Relaxed structures from a DFT study of interstitial O in amorphous In-Ga-Zn oxide (In:Ga:Zn = 1:2:1)

They can include metastable forms and reference structures, such as a clean host or a free molecule. Learned potentials proposed many of the starting structures, and made any amorphous part.

A periodic cell (Ga36In18O100Zn18), relaxed in r2SCAN:
172
Lattice="12.8322 0 0 0 12.8322 0 0 0 12.8322" pbc="T T T"
Ga 2.226 12.177 0.043
Zn 7.57 1.452 0.12
Zn 2.103 2.362 0.051
O 6.738 7.985 0.124
Zn 5.298 4.019 0.195
O 11.829 9.105 0.334
O 9.444 7.043 0.359
O 8.757 10.131 0.433
O 10.622 12.408 0.628
O 5.844 10.34 0.696
O 4.54 0.144 0.771
O 12.395 6.326 0.764
O 7.706 12.48 0.769
O 4.274 8.072 0.853
Ga 10.122 2.772 0.964
O 6.421 2.646 1.145
O 4.225 5.299 1.146
O 1.525 3.716 1.18
O 1.569 7.779 1.245
O 2.912 10.768 1.179
In 12.465 0.127 1.413
O 1.675 0.659 1.428
O 11.799 2.185 1.422
Ga 7.358 9.365 1.355
O 7.269 5.469 1.549
Ga 4.613 11.333 1.628
Ga 9.212 11.7 1.637
In 5.578 6.798 1.965
Zn 5.039 1.565 2.05
Ga 2.212 9.311 2.065
Ga 11.805 9.487 2.115
Ga 0.062 3.429 2.238
Zn 8.816 6.568 2.181
Ga 7.396 3.781 2.27
Zn 3.111 4.22 2.327
O 9.041 2.97 2.448
In 0.283 6.57 2.738
O 7.343 8.019 2.694
O 10.547 10.722 2.726
O 0.622 9.917 2.884
O 7.606 10.579 2.924
O 8.743 0.193 3.011
O 3.707 2.528 2.986
O 12.063 4.789 3.105
O 11.477 7.934 3.06
Zn 2.187 1.329 3.173
O 4.843 11.126 3.448
O 2.03 5.409 3.457
O 3.238 8.756 3.499
O 12.334 12.806 3.495
O 5.927 0.791 3.72
Ga 7.234 12.236 3.746
O 0.696 2.538 3.849
O 4.834 6.217 3.837
O 6.549 3.768 3.87
O 9.486 6.064 3.884
Ga 9.312 1.598 4.048
Ga 7.591 9.166 4.179
Zn 2.992 6.93 4.331
Ga 11.207 11.529 4.282
O 10.782 2.577 4.522
Zn 10.654 4.554 4.486
Ga 10.373 7.571 4.47
Ga 12.177 1.4 4.688
Ga 4.39 9.565 4.653
O 2.355 0.327 4.817
Zn 0.561 9.357 4.82
Ga 5.807 5.137 4.918
O 0.917 7.415 4.886
In 4.309 12.606 4.898
O 9.133 8.837 5.016
O 10.288 0.07 5.12
Ga 6.205 2.2 5.058
In 1.377 4.199 5.055
O 6.117 9.081 5.264
O 8.026 1.926 5.372
O 11.77 10.314 5.502
O 7.435 11.736 5.491
O 5.454 3.679 6.049
O 12.558 4.989 5.99
O 3.846 8.027 5.983
O 4.179 10.812 6.014
O 6.611 6.351 6.084
O 11.127 7.475 6.132
O 5.111 1.067 6.269
O 9.684 4.507 6.327
O 2.821 5.392 6.314
O 12.734 0.951 6.377
Ga 1.75 0.967 6.485
O 2.19 2.775 6.462
Ga 12.8 6.794 6.478
O 1.345 9.913 6.583
Ga 5.565 7.732 6.746
In 9.117 12.302 6.683
Zn 8.385 5.881 6.787
Zn 8.889 2.834 6.912
Zn 9.812 8.883 6.889
Zn 6.698 10.586 6.881
Ga 2.828 7.056 7.225
Ga 2.813 10.719 7.235
Zn 11.29 4.492 7.413
Ga 2.896 4.043 7.582
O 8.655 10.45 7.622
In 12.492 10.474 7.618
O 2.55 12.523 7.563
Ga 5.966 3.53 7.802
O 9.292 1.177 7.892
O 1.162 7.193 7.9
O 7.577 4.391 7.958
O 8.761 7.414 7.966
O 6.259 8.943 8.03
O 10.963 11.873 8
Ga 5.197 0.574 8.064
O 4.394 6.894 8.219
O 6.04 11.807 8.291
In 11.623 0.947 8.356
O 6.503 1.877 8.408
O 11.726 6.007 8.533
O 11.113 9.135 8.488
O 11.62 3.025 8.582
O 4.373 3.81 8.606
O 3.347 9.969 8.839
O 0.893 1.384 8.916
O 1.715 4.395 8.963
Ga 7.574 8.249 9.175
Zn 5.205 10.378 9.268
Ga 0.518 3.073 9.397
In 10.391 7.297 9.444
In 9.816 10.629 9.398
O 4.074 0.797 9.504
O 0.61 11.245 9.5
In 7.995 1.166 9.665
Ga 8.086 4.497 9.72
In 2.14 12.757 9.714
In 0.466 5.934 9.891
O 8.981 2.957 9.976
Ga 4.737 7.003 10.001
O 6.564 7.127 10.22
O 8.963 8.83 10.348
O 9.083 5.824 10.44
O 11.293 0.996 10.545
Zn 4.227 3.969 10.474
O 6.432 4.199 10.548
Ga 2.598 9.691 10.546
O 8.809 12.226 10.569
In 10.806 3.044 10.905
O 12.704 3.948 10.881
O 6.128 10.055 10.914
O 3.943 8.434 11.015
O 4.107 5.743 11.122
O 11.579 7.049 11.203
Ga 12.76 10.745 11.202
O 10.929 10.851 11.169
O 6.598 0.727 11.3
O 0.977 9.217 11.299
O 3.026 11.35 11.259
In 4.53 0.932 11.535
O 1.441 6.663 11.512
O 2.34 0.898 11.698
Ga 10.314 12.783 11.687
O 6.808 4.594 11.925
In 7.213 11.484 11.896
In 7.771 6.511 11.968
O 4.036 2.911 12.062
Ga 5.258 8.978 12.291
Zn 10.088 9.131 12.265
O 9.439 1.727 12.417
Ga 0.24 7.771 12.497
O 0.425 11.785 12.634
O 10.347 4.239 12.665
Ga 10.905 5.988 12.654
In 3.063 6.622 12.745

A periodic cell (Ga36In18O100Zn18), relaxed in HSE06:
172
Lattice="12.8322 0 0 0 12.8322 0 0 0 12.8322" pbc="T T T"
Ga 2.213 12.171 0.036
Zn 7.575 1.446 0.121
Zn 2.116 2.348 0.065
O 6.757 8.004 0.11
Zn 5.304 4.016 0.205
O 11.832 9.109 0.347
O 9.425 7.006 0.374
O 8.763 10.128 0.451
O 10.625 12.411 0.622
O 5.838 10.335 0.709
O 4.554 0.137 0.767
O 12.392 6.34 0.775
O 4.296 8.045 0.829
O 7.719 12.47 0.758
Ga 10.126 2.777 0.967
O 6.428 2.645 1.146
O 4.206 5.301 1.127
O 1.508 3.704 1.18
O 1.574 7.786 1.242
O 2.906 10.767 1.176
In 12.46 0.134 1.411
O 1.662 0.649 1.423
O 11.793 2.183 1.438
Ga 7.353 9.37 1.356
O 7.232 5.458 1.592
Ga 4.604 11.33 1.628
Ga 9.22 11.699 1.633
In 5.563 6.783 1.965
Zn 5.056 1.552 2.055
Ga 2.201 9.317 2.069
Ga 11.806 9.484 2.126
Ga 0.058 3.426 2.247
Zn 8.778 6.558 2.191
Ga 7.388 3.769 2.286
Zn 3.092 4.226 2.313
O 9.035 2.966 2.441
In 0.281 6.566 2.738
O 7.319 8.022 2.688
O 10.556 10.729 2.726
O 3.701 2.525 2.941
O 0.621 9.927 2.886
O 7.599 10.575 2.937
O 8.746 0.188 3.007
O 12.066 4.791 3.104
O 11.489 7.938 3.072
Zn 2.185 1.336 3.165
O 4.82 11.132 3.448
O 2.019 5.4 3.467
O 3.256 8.754 3.477
O 12.33 12.814 3.49
O 5.934 0.776 3.734
O 4.835 6.188 3.828
Ga 7.251 12.231 3.759
O 0.697 2.545 3.858
O 6.544 3.745 3.883
O 9.495 6.066 3.882
Ga 9.316 1.588 4.046
Ga 7.584 9.154 4.175
Zn 3.001 6.931 4.311
Ga 11.211 11.536 4.279
O 10.782 2.568 4.51
Zn 10.647 4.547 4.482
Ga 10.376 7.568 4.468
Ga 4.386 9.568 4.644
Ga 12.181 1.402 4.688
O 2.38 0.343 4.812
O 0.928 7.432 4.849
Zn 0.556 9.377 4.824
Ga 5.802 5.119 4.921
In 4.316 12.598 4.907
O 9.122 8.814 5.013
O 10.286 0.068 5.118
Ga 6.216 2.183 5.07
In 1.384 4.195 5.064
O 6.111 9.085 5.258
O 8.036 1.925 5.369
O 11.764 10.328 5.506
O 7.457 11.744 5.501
O 12.581 5.004 5.988
O 3.847 8.012 5.968
O 4.146 10.806 6
O 5.47 3.662 6.058
O 6.6 6.342 6.08
O 11.151 7.477 6.12
O 5.123 1.051 6.277
O 9.693 4.501 6.344
O 2.826 5.375 6.324
O 12.74 0.952 6.372
Ga 0.001 6.811 6.428
Ga 1.752 0.964 6.47
O 2.177 2.775 6.473
O 1.329 9.937 6.59
Ga 5.563 7.734 6.733
In 9.135 12.303 6.686
Zn 8.373 5.866 6.795
Zn 8.9 2.825 6.91
Zn 9.823 8.875 6.885
Zn 6.726 10.585 6.886
Ga 2.834 7.045 7.215
Ga 2.802 10.728 7.241
Zn 11.312 4.521 7.415
Ga 2.885 4.036 7.595
O 8.679 10.46 7.62
In 12.486 10.475 7.625
O 2.54 12.53 7.563
Ga 5.961 3.514 7.81
O 9.282 1.165 7.899
O 1.164 7.191 7.858
O 7.566 4.381 7.973
O 8.78 7.404 7.963
O 6.276 8.935 8.016
O 10.973 11.88 8.008
Ga 5.205 0.561 8.073
O 4.395 6.914 8.213
O 6.033 11.791 8.279
In 11.632 0.944 8.363
O 6.499 1.868 8.431
O 11.113 9.141 8.49
O 11.622 3.014 8.556
O 4.366 3.794 8.606
O 11.722 5.993 8.594
O 3.34 9.977 8.839
O 0.877 1.371 8.948
O 1.7 4.388 8.969
Ga 7.589 8.238 9.154
Zn 5.206 10.37 9.265
Ga 0.502 3.066 9.385
In 9.82 10.633 9.393
O 4.085 0.756 9.515
In 10.401 7.306 9.454
O 0.611 11.247 9.496
In 8.005 1.17 9.67
Ga 8.086 4.499 9.726
In 2.143 12.755 9.716
In 0.451 5.903 9.928
O 8.978 2.961 9.988
Ga 4.737 7.026 9.991
O 6.559 7.16 10.216
O 8.966 8.838 10.326
O 9.064 5.843 10.43
O 11.273 1.004 10.542
Zn 4.237 3.991 10.477
Ga 2.591 9.692 10.543
O 6.441 4.247 10.575
O 8.809 12.228 10.57
In 10.8 3.038 10.911
O 12.688 3.931 10.869
O 6.112 10.091 10.931
O 3.951 8.454 11.007
O 4.08 5.768 11.092
O 11.563 7.057 11.224
Ga 12.767 10.753 11.194
O 10.933 10.854 11.158
O 6.599 0.728 11.298
O 0.969 9.217 11.292
O 2.995 11.346 11.255
In 4.535 0.933 11.537
O 1.429 6.663 11.52
O 2.359 0.89 11.702
Ga 10.308 12.788 11.687
O 6.784 4.654 11.921
In 7.777 6.547 11.947
In 7.209 11.498 11.892
O 4.054 2.908 12.05
Ga 5.27 8.982 12.289
Zn 10.108 9.176 12.262
O 9.444 1.732 12.424
Ga 0.236 7.777 12.505
O 0.413 11.796 12.627
O 10.374 4.233 12.663
Ga 10.901 5.993 12.671
In 3.064 6.63 12.73

A periodic cell (Ga36In18O100Zn18, charge -1, net moment 1 μB), relaxed in r2SCAN:
172
Lattice="12.8322 0 0 0 12.8322 0 0 0 12.8322" pbc="T T T"
Ga 2.225 12.146 0.031
Zn 7.55 1.484 0.076
Zn 2.135 2.315 0.06
O 6.796 7.974 0.166
O 11.853 9.078 0.315
O 9.524 7.059 0.417
O 8.768 10.143 0.442
O 10.624 12.415 0.616
O 5.877 10.34 0.652
O 4.548 0.143 0.754
O 12.435 6.302 0.762
O 7.719 12.511 0.756
O 4.345 8.088 0.937
O 6.366 2.692 1.034
Ga 10.101 2.768 0.969
O 4.328 5.29 0.989
O 1.53 3.697 1.141
O 1.612 7.784 1.201
O 2.932 10.771 1.191
In 12.468 0.121 1.393
O 1.676 0.652 1.401
O 11.777 2.179 1.428
Ga 7.373 9.359 1.367
Ga 4.645 11.322 1.598
Ga 9.215 11.705 1.625
O 7.326 5.505 1.65
Zn 5.045 1.612 2.003
In 5.606 6.763 1.974
Ga 2.264 9.288 2.048
Ga 11.845 9.48 2.093
Ga 0.08 3.406 2.199
Ga 7.312 3.767 2.212
Zn 3.179 4.261 2.181
Zn 8.866 6.582 2.245
O 8.983 2.961 2.432
In 0.347 6.581 2.706
O 7.403 8.032 2.729
O 10.574 10.709 2.702
O 3.687 2.556 2.92
O 0.661 9.884 2.875
O 7.62 10.596 2.917
O 8.767 0.191 3.007
Zn 2.198 1.341 3.143
O 12.164 4.78 3.134
O 11.528 7.933 3.06
O 2.088 5.409 3.395
O 4.862 11.094 3.427
O 3.216 8.746 3.538
O 12.356 12.79 3.469
O 5.927 0.794 3.704
Ga 7.246 12.255 3.735
O 0.673 2.498 3.81
O 4.857 6.179 3.846
O 6.517 3.723 3.859
O 9.591 6.072 3.928
Ga 9.281 1.653 3.993
Ga 7.625 9.197 4.192
Zn 3.025 6.904 4.335
Ga 11.237 11.511 4.258
O 10.774 2.596 4.494
Zn 10.737 4.572 4.487
Ga 10.438 7.613 4.491
Ga 12.135 1.371 4.67
Ga 4.408 9.547 4.652
O 2.366 0.283 4.753
Zn 0.61 9.314 4.81
Ga 5.85 5.117 4.935
O 0.937 7.359 4.913
In 4.324 12.579 4.863
In 1.321 4.211 4.952
O 9.174 8.862 5.027
O 10.326 0.068 5.089
Ga 6.202 2.203 5.096
O 6.136 9.079 5.267
O 8.03 1.891 5.358
O 11.828 10.305 5.471
O 7.469 11.701 5.466
O 12.511 4.969 5.965
O 3.869 7.98 5.995
O 4.163 10.795 6.006
O 5.527 3.708 6.123
O 6.673 6.354 6.067
O 5.086 1.057 6.243
O 11.164 7.503 6.158
O 9.696 4.482 6.287
O 2.766 5.313 6.32
Ga 1.713 0.9 6.399
O 12.7 0.895 6.353
O 2.032 2.731 6.356
Ga 12.811 6.764 6.524
O 1.361 9.821 6.609
In 9.158 12.268 6.646
Ga 5.606 7.715 6.745
Zn 8.861 2.776 6.925
Zn 8.378 5.849 6.893
Zn 9.788 8.846 6.928
Zn 6.726 10.575 6.885
Ga 2.884 6.97 7.24
Ga 2.813 10.675 7.248
Zn 11.271 4.471 7.42
Ga 2.812 3.897 7.502
O 2.464 12.478 7.527
O 8.668 10.439 7.628
In 12.496 10.428 7.604
O 7.875 4.199 7.832
O 9.312 1.126 7.886
Ga 5.932 3.591 7.932
O 1.22 7.1 7.933
Ga 5.196 0.591 8.048
O 8.731 7.423 8.011
O 6.279 8.934 8.034
O 10.97 11.835 7.97
O 4.485 6.794 8.161
O 6.072 11.819 8.257
In 11.627 0.906 8.353
O 6.496 1.875 8.4
O 4.158 3.325 8.526
O 11.749 6.017 8.479
O 11.12 9.101 8.504
O 11.575 2.999 8.566
O 3.354 9.967 8.871
O 0.866 1.373 8.954
O 1.777 4.289 9.086
Zn 5.213 10.391 9.246
O 6.182 4.811 9.297
Ga 7.567 8.302 9.256
In 9.843 10.619 9.402
O 4.084 0.587 9.504
Ga 0.433 3.037 9.456
In 10.37 7.247 9.464
O 0.547 11.251 9.485
In 7.968 1.091 9.615
In 2.114 12.695 9.697
Ga 5.165 6.33 9.789
In 0.458 5.942 9.888
O 8.792 2.927 10.046
Ga 7.854 4.481 10.046
Zn 3.532 3.844 10.29
O 9.12 5.789 10.442
O 6.589 7.278 10.407
O 9.008 8.846 10.378
O 11.239 1.031 10.521
Ga 2.661 9.609 10.609
O 8.808 12.203 10.568
In 10.662 3.076 10.878
O 12.581 3.98 10.861
O 6.168 10.049 10.872
O 4.129 5.536 11.032
O 11.624 7.004 11.185
O 3.896 8.365 11.178
Ga 12.771 10.706 11.197
O 10.941 10.864 11.176
O 6.583 0.711 11.28
O 0.969 9.165 11.252
O 2.98 11.311 11.267
In 4.517 0.918 11.509
O 1.474 6.585 11.516
O 2.321 0.864 11.674
Ga 10.307 12.79 11.677
O 7.074 4.57 11.793
O 3.978 2.906 11.935
In 7.202 11.484 11.907
In 7.854 6.452 12.089
Ga 5.33 8.916 12.236
Zn 10.098 9.145 12.273
O 9.44 1.729 12.419
Ga 0.293 7.74 12.488
Zn 5.371 4.153 12.553
In 3.209 6.724 12.592
O 0.424 11.738 12.646
O 10.337 4.245 12.695
Ga 10.942 5.976 12.653

A periodic cell (Ga36In18O100Zn18, charge -1, net moment 1 μB), relaxed in HSE06:
172
Lattice="12.8322 0 0 0 12.8322 0 0 0 12.8322" pbc="T T T"
Ga 2.207 12.141 0.024
Zn 7.548 1.475 0.083
Zn 2.143 2.298 0.084
O 6.796 8.007 0.146
O 11.852 9.078 0.331
O 9.507 7.031 0.434
O 8.768 10.139 0.462
O 10.622 12.421 0.613
O 4.557 0.143 0.749
O 5.864 10.347 0.676
O 7.731 12.499 0.738
O 12.428 6.31 0.763
O 4.355 8.064 0.929
O 6.371 2.694 1.035
Ga 10.103 2.774 0.964
O 4.298 5.298 0.975
O 1.51 3.684 1.144
O 1.602 7.796 1.208
O 2.922 10.771 1.185
In 12.458 0.125 1.395
O 1.66 0.64 1.401
O 11.769 2.176 1.439
Ga 7.359 9.37 1.37
Ga 4.627 11.33 1.605
Ga 9.219 11.699 1.621
O 7.281 5.499 1.692
Zn 5.056 1.605 2.009
In 5.579 6.748 1.982
Ga 2.247 9.298 2.059
Ga 11.848 9.474 2.105
Ga 0.072 3.402 2.211
Ga 7.304 3.761 2.226
Zn 3.154 4.267 2.174
Zn 8.822 6.576 2.253
O 8.974 2.953 2.417
In 0.345 6.569 2.699
O 7.369 8.036 2.718
O 10.582 10.711 2.701
O 3.675 2.55 2.881
O 0.657 9.902 2.884
O 7.611 10.59 2.935
O 8.761 0.181 2.999
Zn 2.19 1.345 3.142
O 12.162 4.781 3.129
O 11.554 7.935 3.08
O 2.071 5.399 3.408
O 4.835 11.105 3.432
O 3.233 8.745 3.521
O 12.349 12.793 3.466
O 5.929 0.778 3.718
O 0.669 2.503 3.822
O 4.845 6.149 3.843
Ga 7.256 12.248 3.753
O 6.508 3.7 3.868
O 9.585 6.08 3.923
Ga 9.281 1.638 3.978
Ga 7.62 9.176 4.187
Zn 3.02 6.908 4.328
Ga 11.239 11.51 4.256
O 10.768 2.575 4.473
Zn 10.715 4.557 4.467
Ga 10.445 7.599 4.489
Ga 4.403 9.554 4.646
Ga 12.133 1.369 4.669
O 2.385 0.3 4.758
Zn 0.595 9.324 4.819
Ga 5.844 5.099 4.935
O 0.957 7.375 4.898
In 4.326 12.574 4.88
In 1.327 4.204 4.964
O 9.166 8.834 5.022
O 10.319 0.056 5.086
Ga 6.211 2.185 5.102
O 8.037 1.882 5.343
O 6.13 9.085 5.259
O 11.813 10.315 5.483
O 7.482 11.717 5.484
O 12.55 4.98 5.981
O 6.672 6.352 6.04
O 3.871 7.971 5.994
O 4.131 10.79 5.995
O 5.539 3.689 6.127
O 11.194 7.501 6.148
O 5.098 1.042 6.255
O 9.706 4.469 6.314
O 2.779 5.297 6.326
Ga 1.712 0.895 6.396
O 12.701 0.897 6.35
O 2.03 2.726 6.372
Ga 0.019 6.774 6.491
O 1.341 9.846 6.62
Ga 5.609 7.712 6.724
In 9.175 12.267 6.65
Zn 8.398 5.872 6.843
Zn 8.901 2.749 6.896
Zn 9.818 8.851 6.916
Zn 6.749 10.574 6.89
Ga 2.903 6.952 7.24
Ga 2.802 10.678 7.256
Zn 11.293 4.498 7.425
Ga 2.807 3.894 7.513
O 2.458 12.481 7.532
O 8.692 10.449 7.624
In 12.493 10.437 7.617
O 7.896 4.212 7.784
O 9.305 1.113 7.895
Ga 5.923 3.556 7.93
O 1.236 7.086 7.916
O 8.77 7.416 7.995
O 6.302 8.918 8.016
O 10.98 11.845 7.983
Ga 5.204 0.567 8.059
O 4.512 6.78 8.145
O 6.039 11.786 8.25
In 11.634 0.906 8.36
O 6.5 1.858 8.415
O 11.583 2.989 8.546
O 4.163 3.362 8.542
O 11.754 6.015 8.526
O 11.123 9.114 8.507
O 3.341 9.953 8.869
O 0.851 1.359 8.982
O 1.773 4.278 9.095
O 6.264 4.797 9.248
Ga 7.598 8.276 9.214
Zn 5.211 10.346 9.244
Ga 0.425 3.033 9.441
In 9.843 10.625 9.398
O 4.084 0.592 9.509
In 10.387 7.26 9.471
O 0.55 11.253 9.486
In 7.985 1.113 9.628
In 2.117 12.698 9.7
Ga 5.211 6.289 9.754
In 0.451 5.928 9.913
O 8.803 2.952 10.046
Ga 7.869 4.496 10.12
Zn 3.514 3.861 10.306
O 6.6 7.282 10.368
O 9.006 8.855 10.353
O 11.217 1.037 10.518
O 9.116 5.826 10.455
Ga 2.64 9.611 10.605
O 8.801 12.211 10.567
O 12.577 3.97 10.847
In 10.674 3.069 10.882
O 6.128 10.085 10.903
O 4.149 5.553 11.004
O 11.618 7.01 11.199
O 3.88 8.395 11.201
O 0.951 9.167 11.25
Ga 12.772 10.716 11.192
O 10.939 10.869 11.167
O 6.579 0.721 11.276
O 2.941 11.312 11.256
In 4.516 0.927 11.508
O 1.474 6.588 11.519
O 2.336 0.859 11.681
Ga 10.293 12.799 11.68
O 7.061 4.638 11.816
O 3.985 2.906 11.931
In 7.187 11.5 11.899
In 7.855 6.52 12.066
Ga 5.313 8.94 12.256
Zn 10.115 9.195 12.275
O 9.438 1.735 12.418
Ga 0.29 7.743 12.497
Zn 5.367 4.157 12.575
In 3.222 6.735 12.561
O 0.407 11.75 12.641
O 10.361 4.237 12.684
Ga 10.933 5.982 12.661

A periodic cell (Ga36In18O100Zn18, charge -2), relaxed in r2SCAN:
172
Lattice="12.8322 0 0 0 12.8322 0 0 0 12.8322" pbc="T T T"
Zn 2.165 2.355 0.032
Ga 2.215 12.159 0.039
Zn 7.569 1.471 0.08
O 6.788 7.963 0.138
O 11.847 9.095 0.331
O 9.506 7.073 0.381
O 8.766 10.129 0.43
O 10.63 12.391 0.618
O 5.868 10.328 0.658
O 4.556 0.136 0.779
O 12.407 6.314 0.783
O 7.718 12.492 0.762
O 4.334 8.073 0.935
Ga 10.11 2.777 0.977
O 4.336 5.281 0.98
O 6.407 2.678 1.067
O 1.545 3.71 1.13
O 1.597 7.792 1.21
O 2.928 10.771 1.192
Ga 7.368 9.348 1.35
In 12.465 0.135 1.392
O 1.676 0.649 1.403
O 11.797 2.194 1.411
Ga 4.641 11.312 1.609
Ga 9.215 11.695 1.629
O 7.312 5.493 1.664
Zn 5.074 1.605 2.02
In 5.601 6.752 1.969
Ga 2.259 9.293 2.057
Ga 11.849 9.494 2.107
Ga 0.096 3.414 2.196
Ga 7.348 3.765 2.246
Zn 3.194 4.262 2.182
Zn 8.849 6.594 2.199
O 9.013 2.969 2.451
In 0.35 6.588 2.72
O 7.381 8.034 2.711
O 10.562 10.705 2.714
O 3.703 2.555 2.906
O 0.666 9.912 2.88
O 7.629 10.593 2.908
O 8.765 0.197 3.002
Zn 2.225 1.334 3.134
O 11.558 7.955 3.082
O 12.213 4.773 3.187
O 2.109 5.42 3.379
O 4.87 11.087 3.434
O 3.23 8.745 3.53
O 12.34 12.783 3.467
O 5.939 0.791 3.712
Ga 7.251 12.251 3.729
O 0.705 2.487 3.786
O 4.869 6.171 3.849
O 6.525 3.712 3.875
O 9.593 6.086 3.853
Ga 9.306 1.619 4.036
Ga 7.629 9.188 4.179
Zn 3.038 6.902 4.337
Ga 11.217 11.516 4.269
O 10.809 2.568 4.446
Zn 10.691 4.556 4.48
Ga 10.433 7.591 4.48
O 2.377 0.268 4.742
Ga 12.177 1.378 4.654
Ga 4.409 9.536 4.665
Zn 0.599 9.319 4.814
In 1.324 4.225 4.928
Ga 5.856 5.109 4.949
O 0.962 7.374 4.909
In 4.338 12.572 4.869
O 9.178 8.856 5.012
O 10.298 0.056 5.102
Ga 6.223 2.199 5.122
O 6.147 9.077 5.26
O 8.049 1.893 5.39
O 11.822 10.312 5.475
O 7.458 11.707 5.463
O 12.603 4.981 6.028
O 3.886 7.984 5.988
O 4.165 10.791 6.011
O 5.544 3.703 6.137
O 6.689 6.343 6.073
O 11.187 7.515 6.139
O 5.095 1.049 6.244
O 9.742 4.507 6.249
O 12.71 0.882 6.341
O 2.037 2.731 6.307
O 2.813 5.315 6.3
Ga 1.726 0.907 6.385
Ga -0.001 6.776 6.531
O 1.357 9.867 6.603
Ga 5.622 7.703 6.74
In 9.124 12.299 6.667
Zn 8.388 5.771 6.926
Zn 9.794 8.84 6.912
Zn 6.723 10.57 6.875
Zn 8.849 2.856 6.968
Ga 2.902 6.96 7.229
Ga 2.814 10.696 7.258
Zn 11.276 4.495 7.401
Ga 2.773 3.897 7.493
O 2.492 12.508 7.528
O 8.668 10.444 7.618
In 12.485 10.446 7.599
O 9.31 1.151 7.899
O 1.247 7.152 7.926
Ga 5.933 3.594 7.958
O 7.789 4.191 7.957
O 8.734 7.419 7.982
O 6.277 8.937 8.023
O 10.962 11.849 7.978
Ga 5.176 0.59 8.054
O 4.503 6.794 8.149
O 6.062 11.812 8.241
In 11.61 0.926 8.354
O 6.472 1.853 8.428
O 4.1 3.182 8.455
O 11.767 6.045 8.476
O 11.117 9.107 8.496
O 11.545 3.015 8.571
O 3.349 9.983 8.878
O 0.851 1.394 8.952
O 1.692 4.341 8.975
Ga 7.568 8.282 9.22
Zn 5.214 10.396 9.246
Ga 0.424 3.073 9.432
In 9.837 10.614 9.397
O 4.1 0.526 9.538
O 5.922 4.658 9.488
In 10.358 7.232 9.45
O 0.552 11.272 9.479
In 7.964 1.09 9.618
In 2.106 12.728 9.701
Ga 5.107 6.328 9.81
In 0.491 5.958 9.865
Ga 7.77 4.457 9.966
O 8.749 2.91 10.126
Zn 3.899 3.795 10.257
O 9.08 5.764 10.377
O 6.582 7.243 10.353
O 8.988 8.838 10.361
O 11.232 1.04 10.526
Ga 2.652 9.63 10.615
O 8.811 12.197 10.57
In 10.647 3.1 10.858
O 12.571 3.999 10.854
O 6.149 10.049 10.88
O 3.974 5.584 11
O 11.582 7.035 11.197
O 3.879 8.379 11.182
Ga 12.766 10.726 11.187
O 10.937 10.855 11.171
O 6.594 0.687 11.299
O 0.96 9.188 11.256
O 2.97 11.329 11.282
In 4.532 0.873 11.535
O 1.423 6.614 11.534
O 2.332 0.888 11.682
Ga 10.305 12.799 11.683
O 7.096 4.572 11.804
In 7.216 11.467 11.904
O 4.075 2.882 11.957
In 7.855 6.455 12.027
Ga 5.311 8.914 12.243
Zn 10.098 9.117 12.265
O 9.456 1.712 12.45
Ga 0.262 7.758 12.498
Zn 5.449 4.119 12.638
Ga 10.934 5.979 12.649
In 3.175 6.718 12.597
O 0.416 11.764 12.632
O 10.333 4.25 12.696
